Relaxed structures from a DFT study of these cases:
- Ir on Ti's site in TiSi2 (Fddd)
- Ir on Si's site in TiSi2 (Fddd)

They can include metastable forms and reference structures, such as a clean host or a free molecule. Learned potentials proposed many of the starting structures, and made any amorphous part.

A periodic cell (IrSi128Ti63), relaxed in r2SCAN:
192
Lattice="9.5576 8.2293 8.5228 -9.5576 -8.2293 8.5228 9.5576 -8.2293 -8.5228" pbc="T T T"
Si 8.364 -8.945 -6.395
Si 4.777 -11.006 -4.252
Si 7.168 -9.563 -4.262
Ti 9.557 -8.227 -4.259
Si 7.167 -6.891 -4.268
Si 4.786 -5.449 -4.264
Si 9.558 -5.43 -4.254
Ti 11.942 -4.132 -4.256
Si 3.585 -13.065 -2.127
Ti 3.571 -10.278 -2.118
Si 5.974 -8.945 -2.138
Si 3.587 -7.504 -2.139
Si 8.365 -7.504 -2.13
Ti 5.978 -6.172 -2.132
Ti 10.756 -6.168 -2.132
Si 3.59 -4.829 -2.136
Si 8.362 -4.836 -2.134
Si 13.145 -4.84 -2.123
Si 5.982 -3.389 -2.138
Si 10.758 -3.382 -2.133
Si 2.389 -13.659 -0.008
Ti 0.005 -12.362 -0.005
Ti 4.756 -12.326 0.017
Si 2.397 -11.06 0.03
Si 4.778 -9.576 -0.009
Si -0.008 -9.513 0.03
Ti 2.385 -8.211 -0.005
Ti 7.163 -8.226 -0.003
Si 4.776 -6.882 -0.008
Si 9.558 -6.894 -0.001
Si 11.946 -5.455 0.001
Si 2.394 -5.439 -0.011
Si 7.17 -5.446 -0.001
Ti 4.781 -4.11 -0.006
Ti 9.559 -4.114 -0.001
Si 2.392 -2.772 -0.001
Si 7.17 -2.777 -0.009
Si 11.953 -2.782 0.004
Si 4.779 -1.334 0
Si 9.551 -1.332 0.004
Si 14.334 -1.338 -0.009
Ti 7.166 0.002 0.004
Ti 11.946 0 -0.001
Ti 16.723 -0.005 -0.006
Ti -1.185 -14.399 2.125
Si 1.195 -13.148 2.131
Si -1.244 -11.673 2.096
Ir 1.195 -10.287 2.131
Ti 5.958 -10.287 2.131
Si 3.634 -8.9 2.096
Si 8.358 -8.949 2.128
Si 5.975 -7.497 2.13
Si 1.195 -7.425 2.131
Ti -1.185 -6.174 2.136
Ti 3.575 -6.174 2.125
Ti 8.361 -6.172 2.13
Si 1.195 -4.819 2.131
Si 5.971 -4.839 2.126
Si 10.752 -4.832 2.131
Si -1.194 -3.399 2.134
Si 3.583 -3.399 2.128
Si 8.363 -3.395 2.129
Si 13.142 -3.395 2.132
Ti 1.195 -2.057 2.131
Ti 5.976 -2.057 2.131
Ti 10.752 -2.057 2.131
Ti 15.528 -2.057 2.131
Si 3.583 -0.715 2.134
Si 8.363 -0.72 2.132
Si 13.142 -0.72 2.129
Si 1.195 0.705 2.131
Si 5.971 0.724 2.135
Si 10.752 0.718 2.131
Si 15.534 0.724 2.126
Ti 3.575 2.06 2.136
Ti 8.361 2.058 2.132
Ti 13.144 2.058 2.13
Si 3.634 -11.673 2.165
Si -1.244 -8.9 2.165
Ti -2.367 -12.326 4.244
Si -0.008 -11.06 4.232
Si 2.397 -9.513 4.232
Ti 4.756 -8.247 4.244
Si 4.778 -10.997 4.271
Si -2.388 -9.576 4.271
Si 7.169 -9.568 4.255
Ti -4.774 -8.226 4.264
Ti 0.005 -8.211 4.267
Si -2.386 -6.882 4.27
Si 2.389 -6.914 4.269
Si 7.161 -6.895 4.259
Si 4.78 -5.453 4.255
Si 9.558 -5.455 4.26
Si -4.78 -5.446 4.263
Si -0.004 -5.439 4.272
Ti -2.392 -4.11 4.267
Ti 2.39 -4.117 4.264
Ti 7.166 -4.116 4.257
Ti 11.946 -4.114 4.263
Si -0.002 -2.772 4.263
Si 4.779 -2.781 4.261
Si 9.551 -2.782 4.258
Si 2.392 -1.342 4.263
Si 7.17 -1.338 4.271
Si 11.953 -1.332 4.258
Ti 4.781 -0.005 4.267
Ti 9.559 0 4.263
Ti 14.339 0.002 4.257
Si 2.394 1.325 4.272
Si 7.17 1.331 4.263
Si 11.946 1.34 4.26
Si 4.776 2.767 4.27
Si 9.558 2.779 4.263
Ti 7.163 4.111 4.264
Ti -5.97 -10.284 6.39
Ti -1.181 -10.278 6.38
Ti 3.571 -10.295 6.38
Si 1.189 -8.962 6.39
Si 5.965 -8.955 6.385
Si -3.584 -8.945 6.399
Si -5.975 -7.504 6.391
Si -1.198 -7.504 6.4
Si 3.585 -7.508 6.389
Si 8.357 -7.515 6.386
Ti -3.589 -6.172 6.394
Ti 1.191 -6.176 6.391
Ti 5.969 -6.172 6.391
Ti 10.749 -6.168 6.394
Si -1.2 -4.829 6.398
Si 3.582 -4.84 6.393
Si 8.36 -4.84 6.384
Si -3.592 -3.389 6.399
Si 1.196 -3.393 6.395
Si 5.973 -3.399 6.385
Si 10.746 -3.382 6.395
Ti -1.198 -2.054 6.395
Ti 3.587 -2.06 6.395
Ti 8.376 -2.066 6.404
Si 1.194 -0.721 6.395
Si 5.982 -0.725 6.399
Si 10.758 -0.733 6.395
Si 3.59 0.714 6.398
Si 8.362 0.722 6.395
Ti 5.978 2.057 6.394
Ti 10.756 2.053 6.394
Si 8.365 3.389 6.391
Si 5.974 4.83 6.399
Si 10.751 4.836 6.389
Ti 8.36 6.169 6.39
Ti -7.168 -8.227 8.52
Si -4.778 -6.891 8.529
Si 0.001 -6.889 8.524
Si 4.777 -6.898 8.522
Si 9.553 -6.905 8.512
Si 2.389 -5.45 8.522
Si 7.171 -5.462 8.515
Si -2.396 -5.449 8.526
Ti -0.002 -4.113 8.525
Ti 4.784 -4.118 8.52
Si -2.388 -2.776 8.529
Si 2.39 -2.78 8.524
Si 7.169 -2.768 8.513
Si -0.001 -1.335 8.524
Si 4.778 -1.338 8.529
Ti 2.391 -0.001 8.525
Ti 7.191 -0.018 8.54
Si 4.786 1.334 8.525
Si 9.558 1.315 8.515
Si 7.167 2.776 8.529
Ti 4.781 4.113 8.527
Ti 9.557 4.112 8.52
Si 7.168 5.448 8.523
Si 9.555 6.887 8.521
Si -3.582 -4.846 10.654
Si 1.195 -4.836 10.654
Si 5.972 -4.846 10.653
Si -1.2 -3.395 10.656
Si 3.589 -3.395 10.651
Ti 1.195 -2.057 10.654
Ti 5.989 -2.057 10.654
Si 3.589 -0.72 10.656
Si 1.195 0.721 10.654
Si 5.972 0.732 10.654
Ti 3.586 2.057 10.655
Si 5.976 3.391 10.658
Ti 2.391 -4.113 12.782
Si -0.001 -2.78 12.783
Si 4.778 -2.776 12.778
Si 2.39 -1.335 12.783
Ti -0.002 -0.001 12.782
Si 2.389 1.336 12.785
Si 1.196 -0.721 14.912

A periodic cell (IrSi127Ti64), relaxed in r2SCAN:
192
Lattice="9.5576 8.2293 8.5228 -9.5576 -8.2293 8.5228 9.5576 -8.2293 -8.5228" pbc="T T T"
Si 8.413 -8.926 -6.411
Ti 8.376 -6.187 -6.39
Si 7.169 -9.563 -4.269
Ti 4.78 -8.228 -4.262
Si 7.165 -6.902 -4.252
Si 4.773 -5.451 -4.258
Ti 7.164 -4.113 -4.255
Ti 9.54 -8.235 -4.195
Si 9.567 -5.45 -4.239
Si 3.589 -13.056 -2.138
Ti 3.585 -10.286 -2.132
Si 5.971 -8.948 -2.127
Si 3.583 -7.507 -2.129
Si 8.347 -7.488 -2.092
Ti 5.97 -6.167 -2.128
Ti 10.746 -6.172 -2.104
Si 3.583 -4.828 -2.127
Si 8.358 -4.826 -2.124
Si 13.133 -4.84 -2.132
Si 5.972 -3.39 -2.123
Si 10.748 -3.396 -2.129
Ti 8.362 -2.057 -2.129
Si 0.048 -15.122 -0.008
Si 2.38 -13.68 -0.022
Ti 0.003 -12.34 0.006
Si 2.389 -11.001 -0.001
Si 0.002 -9.565 0.002
Si 4.775 -9.567 0
Ti 2.388 -8.23 0
Ti 7.163 -8.233 0.01
Si 4.777 -6.896 0.003
Si 9.554 -6.892 0.016
Si 2.391 -5.457 0.001
Si 7.165 -5.451 0.006
Si 11.948 -5.45 0.008
Ti 4.776 -4.111 0.006
Ti 9.554 -4.115 0.005
Si 2.392 -2.777 -0.005
Si 7.167 -2.774 0.006
Si 11.945 -2.777 -0.001
Si 4.778 -1.334 0.008
Si 9.557 -1.335 0
Si 14.332 -1.34 -0.003
Ti 7.167 0.002 0.001
Ti 11.947 -0.001 0
Ti 16.728 -0.004 -0.005
Si 1.195 -13.167 2.131
Si -1.186 -11.632 2.138
Si 3.576 -11.632 2.123
Ti 1.195 -10.287 2.131
Ti 5.972 -10.289 2.128
Si 8.361 -8.951 2.131
Si -1.193 -8.949 2.129
Si 3.582 -8.949 2.132
Si 1.195 -7.507 2.131
Si 5.972 -7.507 2.135
Ti -1.194 -6.176 2.128
Ti 3.584 -6.176 2.134
Ti 8.359 -6.17 2.133
Si 1.195 -4.84 2.131
Si 5.973 -4.835 2.133
Si 10.752 -4.832 2.131
Si -1.2 -3.386 2.126
Si 3.59 -3.386 2.135
Si 8.361 -3.393 2.134
Si 13.143 -3.393 2.127
Ti 1.195 -2.069 2.131
Ti 5.97 -2.055 2.137
Ti 10.752 -2.053 2.131
Ti 15.534 -2.055 2.124
Si 3.534 -0.696 2.149
Si 8.362 -0.72 2.132
Si 13.142 -0.72 2.13
Ir 1.195 0.662 2.131
Si 5.971 0.714 2.129
Si 10.752 0.721 2.131
Si 15.534 0.714 2.132
Ti 3.571 2.043 2.128
Ti 8.362 2.057 2.13
Ti 13.143 2.057 2.131
Ti 2.386 -12.34 4.255
Si -4.779 -11.009 4.265
Si 0.001 -11.001 4.262
Si 4.775 -11.007 4.255
Si -2.386 -9.567 4.262
Si 2.388 -9.565 4.259
Si 7.165 -9.566 4.257
Ti 0.001 -8.23 4.261
Ti 4.776 -8.227 4.262
Ti 9.554 -8.228 4.252
Si -2.388 -6.896 4.259
Si 2.389 -6.896 4.264
Si 7.169 -6.893 4.263
Si -0.002 -5.457 4.26
Si 9.557 -5.45 4.253
Si 4.78 -5.45 4.264
Ti -2.387 -4.111 4.256
Ti 2.391 -4.125 4.264
Ti 7.168 -4.116 4.265
Ti 11.95 -4.115 4.257
Si -0.003 -2.777 4.266
Si 4.785 -2.784 4.27
Si 9.56 -2.777 4.263
Si 14.337 -2.774 4.256
Si 2.394 -1.348 4.279
Si 7.172 -1.34 4.265
Si 11.948 -1.335 4.261
Ti 4.776 -0.004 4.266
Ti 9.558 -0.001 4.261
Si 2.341 1.336 4.27
Si 7.168 1.338 4.259
Si 11.946 1.338 4.262
Si 4.775 2.777 4.258
Si 9.557 2.777 4.26
Ti 11.945 4.118 4.264
Ti -5.976 -10.276 6.39
Ti 3.582 -10.29 6.386
Si 5.972 -8.952 6.389
Si -3.582 -8.948 6.389
Si 1.195 -8.95 6.392
Si -5.958 -7.488 6.354
Si -1.194 -7.507 6.391
Si 3.586 -7.512 6.395
Si 8.369 -7.503 6.386
Ti -3.58 -6.167 6.389
Ti 1.196 -6.169 6.391
Ti 5.977 -6.175 6.395
Ti 10.759 -6.172 6.366
Si -1.193 -4.828 6.389
Si 3.588 -4.837 6.396
Si 8.371 -4.84 6.394
Si -3.583 -3.39 6.384
Si 1.202 -3.395 6.392
Si 5.977 -3.398 6.397
Si 10.756 -3.396 6.39
Ti 3.59 -2.061 6.4
Ti 8.365 -2.061 6.398
Ti -1.193 -2.047 6.395
Si 1.209 -0.719 6.42
Si 5.975 -0.723 6.395
Si 10.752 -0.721 6.392
Si 3.578 0.726 6.399
Si 8.361 0.718 6.39
Ti 5.97 2.055 6.39
Ti 10.751 2.06 6.393
Si 8.359 3.392 6.388
Si 5.97 4.831 6.387
Si 10.745 4.834 6.392
Ti -7.15 -8.235 8.457
Si -4.775 -6.902 8.513
Si 0.001 -6.891 8.522
Si 4.779 -6.891 8.525
Si -2.384 -5.451 8.519
Si 2.39 -5.453 8.524
Si 7.172 -5.452 8.526
Ti -4.774 -4.113 8.517
Ti 0.002 -4.111 8.52
Ti 4.783 -4.116 8.528
Si -2.39 -2.78 8.52
Si 2.393 -2.777 8.528
Si 7.172 -2.778 8.53
Si -0.001 -1.337 8.531
Si 4.782 -1.337 8.527
Ti 2.393 0.001 8.532
Ti 7.171 0.002 8.522
Si 4.778 1.336 8.521
Si 9.558 1.334 8.52
Si 7.167 2.779 8.52
Ti 4.779 4.113 8.519
Ti 9.556 4.104 8.521
Si 7.162 5.446 8.514
Si 9.553 6.881 8.505
Si -3.58 -4.832 10.647
Si -1.197 -3.397 10.65
Si 5.975 0.722 10.649
Si 1.195 -4.834 10.654
Si 5.97 -4.832 10.66
Si 3.586 -3.397 10.657
Ti 1.195 -2.058 10.654
Ti 5.975 -2.06 10.656
Si 3.586 -0.721 10.653
Si 1.195 0.719 10.654
Ti 3.588 2.059 10.651
Si 5.974 3.394 10.651
Ti -2.393 -4.116 12.779
Si -0.004 -2.777 12.779
Si 2.39 -1.337 12.777
Ti 4.784 -0.003 12.774
Si 2.393 1.337 12.768
Si 4.782 2.779 12.778
Ti -1.201 -2.061 14.907
Si 1.18 -0.719 14.887
